Relaxed structures: amorphous Zr31Al29Hf23Ta17 oxide

A learned potential made each cell by melting and quenching, and DFT then relaxed it at 0 K.

A cell of the glass, with its volume free (Al10Hf8O68Ta6Zr11), relaxed in r2SCAN+rVV10:
103
Lattice="10.8455 0 0 0 10.8455 0 0 0 10.8455" pbc="T T T"
O 2.739 0.674 0.192
O 6.782 8.15 0.581
O 1.877 9.045 0.564
O 7.098 2.796 0.74
O 4.437 3.302 0.698
Zr 0.402 4.965 0.699
Al 0.343 8.134 0.655
O 4.618 9.961 0.726
O 2.704 5.703 0.933
Hf 8.074 4.595 0.992
Zr 4.539 1.236 1.164
O 0.803 1.546 1.239
O 6.114 5.652 1.243
O 9.778 3.515 1.323
Al 6.113 9.518 1.644
O 6.447 0.387 1.735
Ta 4.197 4.961 1.815
O 0.328 6.774 1.828
Zr 1.678 10.571 2.101
O 10.762 9.22 2.176
O 9.045 1.211 2.379
O 0.945 4.093 2.493
Ta 7.155 1.985 2.628
O 8.414 6.016 2.575
Ta 10.717 2.295 2.7
O 7.737 9.046 2.693
O 3.107 0.935 2.785
Zr 6.668 7.026 2.775
O 5.258 2.22 2.947
O 5.279 8.59 2.892
O 7.411 3.883 3.003
O 3.373 3.94 3.072
O 4.676 6.284 3.207
Zr 9.25 10.155 3.356
O 2.224 8.874 3.519
O 0.297 0.529 3.566
Hf 0.558 7.609 3.596
O 9.907 3.517 4.123
O 1.909 6.176 4.142
Hf 3.664 2.318 4.273
O 7.484 1.557 4.383
O 1.41 2.613 4.367
Ta 0.816 4.635 4.38
Zr 3.959 8.241 4.376
Zr 8.358 4.872 4.477
O 4.56 10.347 4.468
O 10.255 5.953 4.593
O 10.155 8.713 4.68
O 7.029 6.513 4.821
O 8.716 10.574 5.291
O 5.23 1.849 5.608
O 4.118 4.115 5.578
O 7.294 3.736 5.914
O 2.953 1.164 5.959
O 5.539 8.639 6.003
O 3.59 6.885 6.078
Ta 4.578 0.015 6.197
Zr 0.893 1.539 6.159
O 1.444 4.42 6.195
Al 5.571 3.453 6.328
Al 6.817 7.419 6.332
Zr 7.976 1.491 6.35
O 9.845 2.085 6.399
Al 3.061 5.246 6.38
O 0.577 10.412 6.424
O 3.102 9.414 6.471
Ta 9.637 9.35 6.525
O 8.424 7.923 6.744
O 6.362 0.212 7.05
Hf 4.33 8.076 7.616
Al 1.567 9.426 7.595
O 0.054 8.345 7.719
O 9.017 10.669 7.74
O 5.932 6.793 7.769
O 1.278 2.429 7.963
O 5.244 3.391 7.992
O 10.495 5.21 8.091
O 2.597 5.292 8.132
Al 1.091 4.211 8.155
O 4.71 10.012 8.452
O 7.475 1.795 8.647
O 2.507 8.205 8.633
Al 6.182 0.346 8.861
O 1.844 10.696 8.853
Zr 9.949 6.822 8.987
Al 8.731 0.707 9.243
O 7.974 7.426 9.263
Hf 5.767 3.339 9.84
Hf 2.9 6.338 9.814
O 10.212 1.127 9.938
Hf 1.204 1.606 9.895
O 7.222 4.787 9.907
O 4.619 5.205 9.937
Zr 6.214 6.557 9.918
O 4.431 7.731 9.851
O 7.517 10.349 9.87
O 5.22 1.319 10.001
O 1.212 3.8 10.03
Hf 3.286 9.736 10.071
O 0.88 6.748 10.202
Al 8.112 8.776 10.391
O 9.829 8.603 10.52
O 9.501 5.659 10.772

A cell of the glass, with its volume free (Al10Hf8O66Ta6Zr10), relaxed in r2SCAN+rVV10:
100
Lattice="10.7182 0 0 0 10.7182 0 0 0 10.7182" pbc="T T T"
Al 8.292 4.681 0.111
O 4.466 2.655 0.21
O 4.7 6.655 0.286
O 7.723 6.27 0.625
O 9.904 4.701 0.813
O 7.391 3.438 0.863
O 2.25 8.298 0.91
O 6.622 0.827 1.036
O 10 7.916 1.054
O 9.643 1.827 1.198
O 2.804 0.965 1.37
Hf 2.939 3.063 1.489
O 4.704 10.078 1.465
O 1.495 4.673 1.658
Zr 3.127 6.306 1.739
O 0.421 10.343 1.759
Ta 7.874 2 1.941
Al 8.825 6.925 1.901
Al 0.74 8.539 2.031
Zr 6.582 9.675 2.042
O 4.036 4.606 2.468
O 1.227 2.436 2.72
O 1.396 6.968 2.733
O 7.526 7.899 2.659
O 8.228 10.716 2.708
Al 4.038 0.427 2.772
Al 1.412 0.647 2.819
Hf 10.664 3.997 2.849
O 4.166 7.427 2.961
O 4.044 2.144 3.182
O 9.35 6.018 3.344
O 6.715 2.52 3.411
O 2.697 10.202 3.442
O 9.113 2.856 3.517
O 10.5 8.584 3.662
O 5.361 10.295 3.842
Hf 5.091 3.715 3.996
Hf 9.404 10.154 4.213
O 0.304 0.624 4.352
O 6.504 5.169 4.355
Hf 3.859 8.721 4.351
Hf 7.429 6.86 4.523
O 0.825 4.729 4.555
Hf 0.592 6.811 4.598
O 5.85 8.05 4.858
O 2.209 7.915 5.134
Zr 7.879 2.605 5.248
O 8.203 8.818 5.181
O 7.801 0.569 5.281
O 3.694 4.477 5.315
O 5.875 2.843 5.759
Zr 6.392 9.833 5.81
O 2.34 0.006 5.922
O 1.615 2.518 6.078
O 10.003 7.12 6.063
Ta 2.115 4.322 6.194
Ta 0.697 0.783 6.298
O 9.838 2.076 6.38
O 8.504 4.29 6.422
O 4.148 8.744 6.522
O 10.119 9.958 6.5
O 1.673 6.123 6.59
O 7.555 6.918 6.636
O 5.104 0.422 6.676
Al 2.669 7.606 6.873
Ta 9.041 8.363 7.036
O 7.573 2.302 7.638
Hf 7.151 5.248 7.635
Zr 3.358 10.392 7.598
Zr 5.637 2.119 7.691
O 7.417 9.476 7.689
O 1.844 8.862 7.816
Ta 9.405 3.105 7.943
O 2.82 4.001 8.041
O 5.471 4.196 8.06
O 1.295 0.981 8.205
O 0.289 4.051 8.379
O 3.364 6.994 8.49
O 3.758 1.54 8.647
Al 2.212 2.448 8.749
O 9.309 7.806 8.802
O 6.242 6.4 9.04
O 8.391 4.565 9.075
O 6.133 0.608 9.216
O 9.632 1.887 9.296
Zr 4.293 5.426 9.255
Al 7.349 10.067 9.409
O 3.594 9.73 9.589
Ta 2.205 8.32 9.727
O 1.046 6.724 9.834
O 0.677 9.528 9.96
Al 9.866 8.67 10.193
O 8.97 10.206 10.151
Zr 0.863 4.805 10.291
O 1.488 2.611 10.385
Zr 4.631 0.728 10.628
Zr 0.003 0.806 10.6
O 2.943 4.874 10.62
Al 6.344 7.161 10.608
O 6.736 8.879 10.688

A cell of the glass, with its volume free (Al10Hf8O68Ta6Zr11), relaxed in r2SCAN+rVV10:
103
Lattice="10.7065 0 0 0 10.7065 0 0 0 10.7065" pbc="T T T"
O 5.905 2.139 0.245
Hf 7.621 3.334 0.179
Hf 10.246 0.573 0.427
O 9.144 2.136 0.545
Ta 1.809 7.241 0.491
Ta 7.165 8.751 0.651
Hf 9.313 6.323 0.767
O 5.793 7.32 0.85
O 8.823 9.857 1.095
O 2.323 5.301 1.174
O 5.866 10.018 1.25
O 1.097 2.052 1.285
O 3.421 2.766 1.32
Al 1.05 3.945 1.476
O 5.127 4.873 1.587
O 7.745 5.243 1.606
O 0.058 7.521 1.67
O 10.152 4.68 1.862
O 0.568 10.3 2.02
Zr 2.673 0.782 2.072
Ta 5.193 2.901 2.137
O 8.057 7.717 2.151
O 7.165 2.92 2.294
O 2.695 7.384 2.281
Hf 6.211 6.427 2.63
O 4.715 1.145 2.696
Zr 9.838 8.994 2.711
Al 2.825 5.581 2.947
O 3.522 9.823 2.975
Al 5.434 10.267 3.023
O 1.776 4.067 3.185
Zr 8.605 4.155 3.22
O 5.604 8.488 3.591
O 4.44 6.113 3.738
O 7.236 10.668 3.669
O 1.786 1.35 3.75
O 4.899 3.508 3.863
O 9.415 2.345 4.03
O 7.099 5.23 4.135
Zr 3.387 8.178 4.084
O 9.979 7.595 4.252
O 9.964 10.433 4.334
O 10.161 4.682 4.55
O 2.026 6.379 4.532
Hf 0.812 3.024 4.64
Al 0.259 6.23 4.627
Al 1.001 0.08 4.71
Ta 8.422 0.835 4.849
O 1.75 9.242 5.098
O 5.241 0.021 5.235
O 7.695 7.851 5.279
Zr 5.446 4.63 5.429
Ta 6.254 9.013 5.539
O 7.12 2.212 5.729
O 4.539 8.077 5.84
O 0.895 1.328 5.936
O 1.794 4.074 5.936
Al 9.353 7.692 6.024
Al 5.559 1.395 6.317
O 4.599 2.872 6.304
O 7.692 10.296 6.254
O 0.25 6.704 6.359
O 3.933 5.449 6.505
Al 2.109 5.984 6.458
O 9.227 1.398 6.643
Al 1.165 8.735 6.782
O 10.123 9.186 6.768
O 6.799 4.51 7.004
O 2.437 7.597 7.194
Ta 8.357 3.064 7.3
O 9.111 4.875 7.45
Hf 3.188 3.66 7.479
O 6.209 8.79 7.462
O 8.555 7.453 7.666
Hf 0.28 0.989 7.849
O 1.627 10.044 7.889
O 5.541 1.011 8.031
Zr 4.318 7.927 7.974
O 1.857 5.183 8.071
Zr 8.285 9.446 8.065
O 2.191 2.112 8.167
O 10.265 2.892 8.185
Zr 7.523 5.862 8.559
O 5.535 6.543 8.709
Zr 0.053 4.826 8.801
O 7.683 2.589 8.887
O 4.07 9.563 9.083
O 9.567 10.654 9.114
O 3.772 3.856 9.446
Al 2.403 10.163 9.504
O 7.023 9.826 9.712
O 1.078 0.798 9.829
Zr 5.403 0.422 9.863
O 6.444 4.715 9.929
O 3.267 6.972 9.93
O 8.926 4.923 9.978
Hf 2.366 2.461 10.213
O 0.32 6.457 10.168
O 8.103 7.44 10.177
O 0.908 3.82 10.337
Zr 4.651 5.5 10.371
O 3.381 0.621 10.633
O 1.74 9.008 10.645

A cell of the glass, with its volume free (Al10Hf8O68Ta6Zr11), relaxed in r2SCAN+rVV10:
103
Lattice="10.8864 0 0 0 10.8864 0 0 0 10.8864" pbc="T T T"
O 0.276 4.971 0.017
Al 10.355 10.792 0.017
O 6.317 0.131 0.073
Al 6.334 6.713 0.099
Hf 9.231 5.55 0.54
O 8.877 9.991 0.482
O 9.78 7.504 0.697
O 1.324 2.583 0.761
O 7.117 8.113 0.833
O 4.4 2.097 1.172
O 5.216 6.274 1.38
O 0.444 0.172 1.456
Zr 4.967 4.201 1.544
O 2.748 5.025 1.499
O 2.32 9.012 1.529
Al 8.768 8.595 1.804
Hf 5.93 0.959 1.909
O 6.663 3.049 1.853
Zr 4.331 8.137 2.069
O 8.717 4.765 2.272
Ta 0.951 1.924 2.519
O 9.998 2.312 2.504
O 4.806 10.151 2.569
O 2.444 0.623 2.794
O 7.765 1.124 2.799
O 8.446 7.218 2.917
O 10.285 9.232 2.92
Ta 1.213 9.847 2.85
Al 2.032 5.66 2.955
O 0.374 6.097 2.963
Ta 8.283 3.104 3.105
O 7.738 9.512 3.075
O 3.064 7.102 3.166
O 4.429 3.996 3.387
O 1.698 3.14 3.674
O 5.27 1.322 4.015
O 5.256 7.786 3.995
Zr 9.001 10.842 3.968
Zr 9.658 6.074 4.066
O 0.325 0.407 4.176
O 2.518 9.443 4.221
Ta 3.953 10.771 4.349
O 6.89 3.562 4.442
O 9.392 4.115 4.438
Hf 7.24 8.036 4.461
O 2.598 5.285 4.599
O 7.34 6.029 4.745
Al 3.847 6.829 4.833
O 8.816 1.834 4.896
Zr 3.435 3.333 4.959
O 2.903 1.235 5.343
O 9.318 7.746 5.338
O 7.603 10.534 5.454
Zr 6.793 1.771 5.556
O 4.905 9.944 5.7
Al 1.217 0.665 5.796
O 4.933 5.837 5.868
Ta 6.567 4.851 6.011
O 0.025 5.283 6.002
Al 1.721 5.601 6.128
O 2.5 7.238 6.12
O 5.122 3.231 6.215
Zr 9.909 3.379 6.243
O 0.404 2.057 6.401
O 7.086 8.277 6.568
O 1.337 10.094 6.656
O 7.777 3.178 6.826
O 2.668 4.226 6.78
Al 6.382 9.938 6.778
O 8.155 5.546 7.075
O 6.148 0.871 7.176
Al 1.772 8.522 7.157
Zr 8.907 7.403 7.279
O 0.242 7.711 7.735
O 6.05 4.823 8.063
Zr 4.18 4.149 8.154
O 9.952 3.66 8.311
O 3.081 8.677 8.461
O 6.116 9.91 8.585
O 4.087 2.173 8.739
Zr 7.878 4.196 8.891
O 3.575 6.018 8.929
O 8.83 8.779 8.882
Hf 5.695 1.025 9.125
Al 4.366 7.593 9.115
O 9.317 6.192 9.29
O 6.933 2.48 9.365
O 1.819 3.631 9.377
O 6.11 7.478 9.41
Hf 10.603 7.749 9.728
O 10.5 1.344 9.946
Ta 10.803 3.178 9.929
O 0.492 9.643 10.044
Hf 7.3 9.294 10.098
O 3.333 0.224 10.264
O 1.595 7.269 10.326
Hf 2.476 9.331 10.359
O 4.089 4.084 10.452
Hf 2.269 5.375 10.501
Zr 3.051 2.179 10.561
O 9.102 3.603 10.662
O 7.275 5.292 10.721
O 4.158 8.227 10.83

A cell of the glass, with its volume free (Al10Hf8O68Ta6Zr11), relaxed in r2SCAN+rVV10:
103
Lattice="10.7299 0 0 0 10.7299 0 0 0 10.7299" pbc="T T T"
Zr 7.619 6.994 0.047
O 5.431 3.004 0.131
O 1.04 6.714 0.198
O 5.149 6.941 0.179
O 3.572 0.882 0.267
Hf 10.169 2.521 0.302
O 0.706 4.099 0.365
O 3.31 5.291 0.586
Zr 2.984 7.342 0.674
Zr 8.191 10.4 0.702
Hf 1.747 0.105 0.832
O 6.988 8.629 1.162
Zr 7.314 3.399 1.263
Al 2.176 4.189 1.286
O 1.719 8.951 1.443
O 5.941 10.718 1.364
O 8.439 1.618 1.495
Hf 10.284 5.666 1.451
O 0.442 1.377 1.664
O 4.223 8.822 1.666
O 9.376 3.857 1.813
O 8.236 6.312 1.857
Hf 4.433 1.323 2.199
O 2.989 2.94 2.19
O 9.392 10.124 2.418
O 6.164 2.288 2.52
O 2.801 0.134 2.657
O 1.327 4.996 2.692
O 2.842 7.038 2.913
Al 2.749 9.056 2.946
Zr 5.907 9.088 3.043
O 6.945 4.355 3.149
O 10.469 7.075 3.107
O 5.756 6.938 3.241
Zr 9.78 1.305 3.273
Al 7.268 6.069 3.332
O 5.277 0.136 3.788
O 7.652 8.887 3.879
Ta 1.284 6.501 4.101
O 0.762 2.154 4.166
Al 4.264 6.76 4.229
Zr 9.586 8.858 4.235
O 4.318 2.342 4.286
Zr 2.457 3.482 4.253
O 4.085 8.655 4.286
O 1.439 8.776 4.279
O 8.212 2.088 4.374
Ta 6.494 2.771 4.411
O 3.887 4.994 4.523
O 8.351 6.273 4.674
O 10.223 0.007 4.81
Al 4.447 0.808 5.175
O 1.252 4.886 5.176
O 2.946 10.728 5.47
O 2.578 7.043 5.615
Al 2.795 8.89 5.569
O 6.369 4.084 5.702
Hf 1.133 0.892 5.75
O 0.111 6.816 5.838
O 5.206 6.794 5.829
O 5.884 1.338 6.041
O 2.393 2.515 6.216
O 8.991 8.559 6.159
Ta 8.993 6.463 6.394
Zr 4.733 4.975 6.594
Al 1.564 6.117 6.915
O 2.834 4.835 7.19
O 8.825 4.776 7.219
O 3.567 8.916 7.195
O 6.619 9.653 7.171
O 0.197 1.829 7.306
O 7.348 7.078 7.296
O 1.155 10.102 7.293
Zr 5.352 7.929 7.476
Ta 6.466 0.723 7.869
O 7.725 2.069 7.856
O 9.12 10.443 7.933
Hf 1.682 3.349 8.051
O 5.662 4.003 8.233
O 0.599 5.035 8.228
O 9.674 7.338 8.219
Ta 8.31 8.731 8.17
O 4.646 6.274 8.333
O 1.553 7.348 8.299
O 4.753 1.114 8.505
Hf 7.643 3.922 8.526
Al 2.261 8.972 8.48
Ta 0.045 0.387 8.635
O 6.526 8.196 9.246
Al 0.204 6.503 9.306
O 3.212 3.379 9.391
O 0.925 1.937 9.615
O 1.304 10.001 9.691
O 6.817 10.667 9.685
O 3.554 8.73 9.795
Al 4.268 2.079 9.877
Zr 4.855 5.044 9.97
O 8.481 3.115 10.132
O 8.792 8.738 10.109
O 9.723 0.521 10.298
O 6.914 5.068 10.305
O 9.448 6.018 10.355
Hf 5.338 9.264 10.682

A cell of the glass, with its volume free (Al10Hf8O66Ta6Zr10), relaxed in r2SCAN+rVV10:
100
Lattice="10.7231 0 0 0 10.7231 0 0 0 10.7231" pbc="T T T"
O 2.853 10.397 0.198
O 1.437 2.058 0.339
Al 2.588 3.46 0.268
O 2.98 7.454 0.277
Al 8.695 0.091 0.527
O 5.484 1.365 0.587
O 10.686 7.169 0.804
O 9.443 4.644 0.909
O 1.772 4.951 0.9
O 9.278 9.217 0.947
Zr 7.611 5.202 1.245
O 6.047 3.769 1.32
Hf 4.47 10.32 1.429
O 0.588 10.633 1.579
Al 2.596 6.363 1.65
O 8.029 1.123 1.752
O 3.253 2.731 1.825
Hf 6.297 2.098 2.421
Hf 0.087 8.614 2.377
Zr 1.731 1.43 2.508
O 7.111 6.703 2.461
O 3.775 5.564 2.616
O 1.957 7.674 2.614
O 4.824 8.686 2.703
O 0.033 2.551 2.831
O 2.902 10.512 2.794
O 7.86 3.561 2.978
Al 3.772 3.926 3.033
O 5.247 0.534 3.068
Hf 9.063 1.579 3.509
O 9.574 7.679 3.487
O 9.712 10.459 3.754
O 5.116 3.24 3.972
Zr 6.328 7.58 4.002
Hf 3.196 8.772 3.957
O 0.304 5.348 4.103
O 2.576 3.215 4.22
O 7.109 1.545 4.331
O 1.126 9.098 4.251
Hf 0.542 3.529 4.617
O 1.056 1.209 4.736
O 6.101 5.58 4.713
Al 5.59 0.336 4.809
Zr 7.134 3.804 4.837
O 4.333 7.412 5.032
O 6.526 9.563 5.034
Hf 9.794 6.593 5.081
O 9.434 2.621 5.164
Ta 0.246 10.345 5.327
O 3.909 10.2 5.35
O 8.729 4.908 5.534
O 7.857 7.463 5.528
Al 3.762 2.898 5.603
Al 4.787 5.908 5.82
O 5.042 1.616 6.048
O 3.769 4.545 6.292
O 0.39 7.32 6.352
O 9.501 9.885 6.425
O 0.359 3.925 6.612
Hf 7.699 9.118 6.678
O 1.491 9.853 6.742
O 2.614 2.156 6.782
O 7.328 3.027 6.754
Zr 3.32 0.209 7.205
Ta 9.125 3.757 7.193
O 5.574 5.876 7.379
O 7.311 0.3 7.494
Al 6.16 1.8 7.549
O 9.744 1.838 7.676
O 8.43 5.343 7.938
Zr 1.305 8.021 7.921
Zr 1.003 2.651 8.12
O 6.153 8.533 8.122
O 5.158 3.147 8.329
O 2.87 6.679 8.329
O 4.989 0.499 8.406
O 8.621 8.095 8.388
O 3.179 9.133 8.379
Zr 3.985 4.925 8.477
O 1.753 0.848 8.703
Al 8.596 0.942 8.741
Zr 7.061 6.528 8.692
O 10.161 3.846 8.968
O 0.061 6.751 9.106
Al 6.158 10.057 9.084
O 7.293 2.114 9.205
O 2.017 4.008 9.227
O 0.424 9.248 9.507
Ta 4.055 7.951 9.631
O 5.116 6.401 9.696
O 7.7 10.371 9.88
O 6.926 4.67 9.995
O 9.856 0.819 10.112
Ta 9.556 8.011 10.124
Ta 5.906 3.057 10.174
Ta 1.115 0.183 10.391
O 4.158 3.973 10.356
Zr 0.133 5.155 10.403
O 5.24 9.264 10.484
O 8.076 6.859 10.567
